Relaxed structures: Sn(100) on HfC(001) (rock salt structure)

The metal film is strained to fit the substrate, and the learned potential PET-MAD placed it. DFT then relaxed the substrate's upper half and the film's two nearest planes, with the rest of the film rigid.

The strained film alone (48 Sn atoms), relaxed in r2SCAN+rVV10:
48
Lattice="-6.5481 0 0 -3.2741 -16.3703 0 0 0 29.7802" pbc="T T F"
Sn -4.322 -1.005 15.024
Sn -4.334 -11.95 15.224
Sn -7.59 -6.453 15.328
Sn -7.748 -11.688 15.393
Sn -4.449 -6.21 15.358
Sn -1.187 -0.762 15.43
Sn -9.19 -14.634 15.492
Sn -6.141 -14.448 15.483
Sn -5.919 -9.166 15.45
Sn -2.854 -8.985 15.472
Sn -2.633 -3.682 15.487
Sn -6.112 -3.512 15.485
Sn -4.469 -0.799 18.08
Sn -4.469 -11.716 18.217
Sn -7.549 -11.958 18.341
Sn -4.276 -6.502 18.317
Sn -7.753 -6.241 18.293
Sn -5.913 -14.713 18.41
Sn -9.386 -14.416 18.42
Sn -2.644 -9.242 18.399
Sn -6.116 -8.961 18.386
Sn -5.913 -3.797 18.409
Sn -2.85 -3.484 18.414
Sn -0.987 -1.049 18.373
Sn -9.08 -14.896 21.34
Sn -6.216 -14.214 21.34
Sn -4.169 -12.168 21.34
Sn -7.853 -11.486 21.34
Sn -5.806 -9.439 21.34
Sn -2.941 -8.757 21.34
Sn -7.443 -6.711 21.34
Sn -4.579 -6.029 21.34
Sn -2.532 -3.982 21.34
Sn -6.216 -3.3 21.34
Sn -4.169 -1.254 21.34
Sn -1.304 -0.572 21.34
Sn -5.806 -14.896 24.274
Sn -2.942 -14.214 24.274
Sn -7.443 -12.168 24.274
Sn -4.579 -11.486 24.274
Sn -2.532 -9.439 24.274
Sn -6.216 -8.757 24.274
Sn -4.169 -6.711 24.274
Sn -1.305 -6.029 24.274
Sn -5.806 -3.982 24.274
Sn -2.942 -3.3 24.274
Sn -0.895 -1.254 24.274
Sn -4.579 -0.572 24.274

The substrate's slab alone (40 C and 40 Hf atoms), relaxed in r2SCAN+rVV10:
80
Lattice="-6.5481 0 0 -3.2741 -16.3703 0 0 0 29.7802" pbc="T T F"
C -8.185 -14.734 5.5
C -4.911 -14.734 5.5
C -8.185 -11.46 5.5
C -4.911 -11.46 5.5
C -4.911 -8.186 5.5
C -1.637 -8.186 5.5
C -4.911 -4.912 5.5
C -1.637 -4.912 5.5
C -4.911 -1.638 5.5
C -1.637 -1.638 5.5
Hf -6.548 -13.096 5.581
Hf -3.274 -13.096 5.581
Hf -6.548 -9.822 5.581
Hf -3.274 -9.822 5.581
Hf -6.548 -6.548 5.581
Hf -3.274 -6.548 5.581
Hf -6.548 -3.274 5.581
Hf -3.274 -3.274 5.581
Hf -3.274 0 5.581
Hf 0 0 5.581
Hf -8.185 -14.733 7.819
Hf -4.911 -14.733 7.819
C -6.548 -13.096 7.819
C -3.274 -13.096 7.819
Hf -8.185 -11.459 7.819
Hf -4.911 -11.459 7.819
C -6.548 -9.822 7.819
C -3.274 -9.822 7.819
Hf -4.911 -8.185 7.819
Hf -1.637 -8.185 7.819
C -6.548 -6.548 7.819
C -3.274 -6.548 7.819
Hf -4.911 -4.911 7.819
Hf -1.637 -4.911 7.819
C -6.548 -3.274 7.819
C -3.274 -3.274 7.819
Hf -4.911 -1.637 7.819
Hf -1.637 -1.637 7.819
C -3.274 0 7.819
C 0 0 7.819
C -8.185 -14.734 10.132
C -4.911 -14.734 10.132
Hf -6.548 -13.096 10.107
Hf -3.274 -13.096 10.107
C -8.185 -11.46 10.132
C -4.911 -11.46 10.132
Hf -6.548 -9.822 10.107
Hf -3.274 -9.822 10.107
C -4.911 -8.185 10.132
C -1.637 -8.185 10.132
Hf -6.548 -6.548 10.107
Hf -3.274 -6.548 10.107
C -4.911 -4.911 10.132
C -1.637 -4.911 10.132
Hf -6.548 -3.274 10.107
Hf -3.274 -3.274 10.107
C -4.911 -1.637 10.132
C -1.637 -1.637 10.132
Hf -3.274 0 10.107
Hf 0 0 10.107
Hf -8.185 -14.734 12.359
Hf -4.911 -14.734 12.359
C -6.548 -13.096 12.435
C -3.274 -13.096 12.435
Hf -8.185 -11.46 12.359
Hf -4.911 -11.46 12.359
C -6.548 -9.822 12.435
C -3.274 -9.822 12.435
Hf -4.911 -8.185 12.359
Hf -1.637 -8.185 12.359
C -6.548 -6.548 12.435
C -3.274 -6.548 12.435
Hf -4.911 -4.911 12.359
Hf -1.637 -4.911 12.359
C -6.548 -3.274 12.435
C -3.274 -3.274 12.435
Hf -4.911 -1.637 12.359
Hf -1.637 -1.637 12.359
C -3.274 0 12.435
C 0 0 12.435

The strained film alone (48 Sn atoms), relaxed in r2SCAN+rVV10:
48
Lattice="-6.5481 0 0 -3.2741 -16.3703 0 0 0 29.7802" pbc="T T F"
Sn -8.446 -15.096 14.634
Sn -5.353 -14.874 14.633
Sn -3.535 -12.368 14.634
Sn -6.99 -12.146 14.633
Sn -5.172 -9.639 14.634
Sn -2.079 -9.418 14.633
Sn -6.809 -6.911 14.634
Sn -3.716 -6.689 14.633
Sn -1.897 -4.183 14.634
Sn -5.353 -3.961 14.633
Sn -3.535 -1.454 14.634
Sn -0.442 -1.232 14.633
Sn -5.159 -15.127 17.571
Sn -8.634 -14.848 17.572
Sn -6.796 -12.399 17.571
Sn -3.723 -12.119 17.572
Sn -8.433 -9.67 17.571
Sn -5.36 -9.391 17.572
Sn -3.522 -6.942 17.571
Sn -6.997 -6.662 17.572
Sn -5.159 -4.213 17.571
Sn -2.086 -3.934 17.572
Sn -6.796 -1.485 17.571
Sn -3.723 -1.206 17.572
Sn -8.328 -15.33 20.563
Sn -5.463 -14.648 20.563
Sn -3.417 -12.602 20.563
Sn -7.101 -11.92 20.563
Sn -5.054 -9.873 20.563
Sn -2.189 -9.191 20.563
Sn -6.691 -7.145 20.563
Sn -3.826 -6.463 20.563
Sn -1.78 -4.417 20.563
Sn -5.463 -3.734 20.563
Sn -3.417 -1.688 20.563
Sn -0.552 -1.006 20.563
Sn -5.054 -15.33 23.496
Sn -8.738 -14.648 23.496
Sn -6.691 -12.602 23.496
Sn -3.826 -11.92 23.496
Sn -8.328 -9.873 23.496
Sn -5.463 -9.191 23.496
Sn -3.417 -7.145 23.496
Sn -7.101 -6.463 23.496
Sn -5.054 -4.417 23.496
Sn -2.189 -3.734 23.496
Sn -6.691 -1.688 23.496
Sn -3.826 -1.006 23.496
